Relaxed structures from a DFT study of Ta(CH3)3Cl2 adsorbed on Si-terminated TaSi2(10-12)

They can include metastable forms and reference structures, such as a clean host or a free molecule. Learned potentials proposed many of the starting structures, and made any amorphous part.

A slab (C3Cl2H9Si60Ta28), relaxed in rev-vdW-DF2 with the first 45 atoms held:
102
Lattice="14.3049 0 0 -4.6427 10.6756 0 0 0 25" pbc="T T F"
Si 10.787 1.638 6
Si 6.519 2.264 6.038
Si -0.298 5.197 6
Si 9.74 5.822 6.038
Si 2.923 8.755 6
Si -1.344 9.381 6.038
Si 13.721 0.529 6.488
Si 2.636 4.087 6.488
Si 5.857 7.646 6.488
Ta 8.317 0.564 6.88
Si 4.068 1.101 6.86
Ta 11.538 4.123 6.88
Si 7.289 4.66 6.86
Ta 0.454 7.681 6.88
Si 10.509 8.218 6.86
Ta 0.257 3.004 7.31
Ta 3.478 6.563 7.31
Ta 6.698 10.121 7.31
Ta 1.67 0.107 7.74
Ta 4.891 3.665 7.74
Ta 8.112 7.224 7.74
Si 9.069 3.049 7.759
Si -2.015 6.607 7.759
Si 1.205 10.166 7.759
Si 12.182 1.921 8.132
Si 1.098 5.48 8.132
Si 4.319 9.038 8.132
Si 6.761 2.045 8.581
Si 2.493 2.671 8.62
Si 9.981 5.604 8.581
Si 5.714 6.229 8.62
Si -1.103 9.162 8.581
Si 8.935 9.788 8.62
Si 9.695 0.936 9.069
Si -1.389 4.494 9.069
Si 1.831 8.053 9.069
Si 0.042 1.508 9.442
Si 3.263 5.067 9.442
Si 6.483 8.625 9.442
Ta 4.291 0.971 9.461
Ta 7.512 4.53 9.461
Ta 10.733 8.088 9.461
Ta 10.536 3.411 9.891
Ta -0.548 6.97 9.891
Ta 2.672 10.528 9.891
Ta 11.957 0.503 10.297
Si 5.067 3.445 10.34
Ta 0.856 4.076 10.298
Ta 4.087 7.625 10.285
Si -2.819 10.554 10.309
Si 8.299 7.005 10.365
Si 8.173 2.32 10.699
Si 11.387 5.889 10.736
Si 0.307 9.441 10.683
Si 2.699 2.447 11.215
Si 12.767 3.092 11.168
Si 1.69 6.635 11.162
Si 4.9 10.203 11.151
Si 5.888 5.977 11.266
Si 9.149 9.537 11.253
Si 5.637 1.375 11.735
Si 8.917 4.861 11.735
Si -2.216 8.46 11.705
Ta 0.29 1.411 11.996
Ta 3.488 4.957 12.027
Ta 6.71 8.577 11.954
Si 10.445 1.894 12.147
Si -0.674 5.455 12.198
Si 2.495 9.024 12.163
Ta 3.334 0.226 12.383
Ta 6.579 3.763 12.507
Ta 9.728 7.338 12.592
Ta 7.897 0.835 12.781
Ta 0.053 8.029 12.825
Si 1.134 3.818 12.937
Ta 11.169 4.481 12.944
Si 4.261 7.396 12.894
Si 12.217 0.213 12.962
Si 4.045 2.674 13.233
Si -3.648 9.878 13.171
Si 7.147 6.491 13.303
Si 12.804 2.545 13.539
Si 8.916 2.982 13.621
Si 1.663 6.191 13.573
Si -2.125 6.901 13.589
Si 4.865 9.702 13.557
Si 1.016 10.417 13.623
H 6.16 3.155 14.475
Ta 8.603 5.12 14.868
C 6.738 3.855 15.178
H 5.507 6.45 15.202
C 6.56 6.764 15.155
Cl 9.515 7.488 15.176
H 6.671 7.846 15.305
Cl 10.979 4.666 15.479
H 5.933 4.399 15.696
H 7.119 3.067 15.848
H 7.061 6.289 16.024
C 8.51 5.025 17.1
H 8.867 4.011 17.348
H 7.516 5.134 17.56
H 9.194 5.741 17.579

A slab (C3Cl2H9Si60Ta28), relaxed in rev-vdW-DF2 with the first 45 atoms held:
102
Lattice="14.3049 0 0 -4.6427 10.6756 0 0 0 25" pbc="T T F"
Si 10.787 1.638 6
Si 6.519 2.264 6.038
Si -0.298 5.197 6
Si 9.74 5.822 6.038
Si 2.923 8.755 6
Si -1.344 9.381 6.038
Si 13.721 0.529 6.488
Si 2.636 4.087 6.488
Si 5.857 7.646 6.488
Ta 8.317 0.564 6.88
Si 4.068 1.101 6.86
Ta 11.538 4.123 6.88
Si 7.289 4.66 6.86
Ta 0.454 7.681 6.88
Si 10.509 8.218 6.86
Ta 0.257 3.004 7.31
Ta 3.478 6.563 7.31
Ta 6.698 10.121 7.31
Ta 1.67 0.107 7.74
Ta 4.891 3.665 7.74
Ta 8.112 7.224 7.74
Si 9.069 3.049 7.759
Si -2.015 6.607 7.759
Si 1.205 10.166 7.759
Si 12.182 1.921 8.132
Si 1.098 5.48 8.132
Si 4.319 9.038 8.132
Si 6.761 2.045 8.581
Si 2.493 2.671 8.62
Si 9.981 5.604 8.581
Si 5.714 6.229 8.62
Si -1.103 9.162 8.581
Si 8.935 9.788 8.62
Si 9.695 0.936 9.069
Si -1.389 4.494 9.069
Si 1.831 8.053 9.069
Si 0.042 1.508 9.442
Si 3.263 5.067 9.442
Si 6.483 8.625 9.442
Ta 4.291 0.971 9.461
Ta 7.512 4.53 9.461
Ta 10.733 8.088 9.461
Ta 10.536 3.411 9.891
Ta -0.548 6.97 9.891
Ta 2.672 10.528 9.891
Ta 11.952 0.508 10.285
Si 5.046 3.438 10.305
Ta 0.873 4.061 10.296
Si 8.288 7.003 10.341
Ta 4.077 7.634 10.297
Si -2.783 10.566 10.374
Si 8.169 2.324 10.681
Si 11.395 5.877 10.698
Si 0.301 9.447 10.739
Si 12.763 3.09 11.152
Si 5.916 6.003 11.213
Si 1.682 6.65 11.168
Si 4.909 10.191 11.158
Si 2.716 2.417 11.252
Si 9.111 9.541 11.285
Si 5.644 1.342 11.7
Si 8.857 4.934 11.74
Si -2.173 8.416 11.735
Ta 0.273 1.468 11.954
Ta 3.51 4.967 11.994
Ta 6.703 8.512 12.024
Si -0.635 5.457 12.138
Si 10.355 1.911 12.158
Si 2.539 9.018 12.206
Ta 6.554 3.782 12.38
Ta 9.78 7.319 12.516
Ta 3.28 0.206 12.618
Ta 7.913 0.913 12.821
Ta 11.122 4.398 12.784
Si 12.115 0.279 12.892
Si 4.351 7.377 12.936
Ta 0.086 8.037 12.945
Si 1.132 3.783 12.958
Si 4.221 2.764 13.175
Si 7.26 6.229 13.233
Si -3.934 10.087 13.329
Si 1.731 6.108 13.541
Si 12.731 2.586 13.556
Si 8.882 3.297 13.624
Si -2.15 6.534 13.632
Si 4.883 9.754 13.569
Si 1.086 10.478 13.599
H 3.127 1.05 14.514
Ta -2.445 8.706 14.867
Cl 9.673 7.352 15.098
C 3.019 0.111 15.176
H 8.687 9.948 15.181
C 9.726 10.306 15.168
H 0.122 0.715 15.341
Cl -0.075 8.223 15.479
H 3.968 0.09 15.732
H 2.241 0.511 15.848
H -4.09 9.821 16.036
C -2.572 8.522 17.081
H -2.283 7.475 17.279
H -3.563 8.667 17.54
H -1.85 9.168 17.602

A slab (C3Cl2H9Si60Ta28), relaxed in rev-vdW-DF2 with the first 45 atoms held:
102
Lattice="14.3049 0 0 -4.6427 10.6756 0 0 0 25" pbc="T T F"
Si 10.787 1.638 6
Si 6.519 2.264 6.038
Si -0.298 5.197 6
Si 9.74 5.822 6.038
Si 2.923 8.755 6
Si -1.344 9.381 6.038
Si 13.721 0.529 6.488
Si 2.636 4.087 6.488
Si 5.857 7.646 6.488
Ta 8.317 0.564 6.88
Si 4.068 1.101 6.86
Ta 11.538 4.123 6.88
Si 7.289 4.66 6.86
Ta 0.454 7.681 6.88
Si 10.509 8.218 6.86
Ta 0.257 3.004 7.31
Ta 3.478 6.563 7.31
Ta 6.698 10.121 7.31
Ta 1.67 0.107 7.74
Ta 4.891 3.665 7.74
Ta 8.112 7.224 7.74
Si 9.069 3.049 7.759
Si -2.015 6.607 7.759
Si 1.205 10.166 7.759
Si 12.182 1.921 8.132
Si 1.098 5.48 8.132
Si 4.319 9.038 8.132
Si 6.761 2.045 8.581
Si 2.493 2.671 8.62
Si 9.981 5.604 8.581
Si 5.714 6.229 8.62
Si -1.103 9.162 8.581
Si 8.935 9.788 8.62
Si 9.695 0.936 9.069
Si -1.389 4.494 9.069
Si 1.831 8.053 9.069
Si 0.042 1.508 9.442
Si 3.263 5.067 9.442
Si 6.483 8.625 9.442
Ta 4.291 0.971 9.461
Ta 7.512 4.53 9.461
Ta 10.733 8.088 9.461
Ta 10.536 3.411 9.891
Ta -0.548 6.97 9.891
Ta 2.672 10.528 9.891
Ta 11.943 0.515 10.3
Si 5.053 3.45 10.306
Ta 0.865 4.074 10.298
Si 8.27 7.011 10.305
Ta 4.088 7.641 10.303
Si -2.823 10.556 10.306
Si 8.179 2.314 10.748
Si 11.4 5.887 10.691
Si 0.313 9.444 10.697
Si 2.701 2.463 11.237
Si 12.779 3.075 11.161
Si 1.698 6.632 11.166
Si 4.916 10.219 11.185
Si 5.927 6.027 11.252
Si 9.146 9.581 11.253
Si 5.661 1.383 11.734
Si 8.884 4.937 11.68
Si -2.225 8.481 11.722
Ta 0.289 1.409 12.027
Ta 3.516 4.969 12.025
Ta 6.727 8.536 12.015
Si 10.403 1.925 12.204
Si -0.683 5.471 12.194
Si 2.559 8.996 12.178
Ta 3.314 0.239 12.368
Ta 6.552 3.816 12.375
Ta 9.763 7.357 12.381
Ta 11.141 4.478 12.827
Ta 0.038 7.988 12.826
Si 12.216 0.281 12.923
Si 1.137 3.812 12.94
Si 4.358 7.396 12.922
Ta 7.921 0.905 12.992
Si 4.101 2.682 13.229
Si 7.378 6.23 13.233
Si -3.731 9.783 13.25
Si 0.946 10.307 13.493
Si 12.795 2.677 13.567
Si 8.897 3.393 13.595
Si 1.668 6.17 13.573
Si -2.223 6.86 13.618
Si 4.987 9.738 13.667
Cl 6.914 1.674 15.364
H 6.789 9.421 15.417
H 5.504 8.161 15.553
H 3.093 8.34 15.629
C 5.719 9.238 15.582
Ta 8.731 0.289 15.967
Cl 10.702 1.472 16.381
C 3.039 9.113 16.415
H 1.982 9.428 16.5
H 5.552 9.519 16.656
H 3.324 8.651 17.374
C 8.036 0.863 17.96
H 6.992 0.601 18.18
H 8.176 1.938 18.151
H 8.691 0.309 18.66
